Relaxed structures from a DFT study of gaseous GaOBr; name: bromooxogallium

They can include metastable forms and fragments. An ion may have rearranged or come apart. Learned potentials proposed many of the starting structures.

The neutral form of GaOBr (1 Br, 1 Ga and 1 O atoms, singlet), relaxed in ωB97X-D3(BJ):
3
pbc="F F F"
Ga 0.179 -0.014 0.061
O 1.727 -0.143 0.594
Br -1.906 0.157 -0.655

The cation of GaOBr (1 Br, 1 Ga and 1 O atoms, charge +1, doublet), relaxed in ωB97X-D3(BJ):
3
pbc="F F F"
Ga 0.125 -0.019 0.032
O 1.807 -0.259 0.48
Br -1.933 0.278 -0.512

The anion of GaOBr (1 Br, 1 Ga and 1 O atoms, charge -1, doublet), relaxed in ωB97X-D3(BJ):
3
pbc="F F F"
Ga 0.112 -0.585 0.337
O 1.69 0.071 0.468
Br -1.802 0.513 -0.805
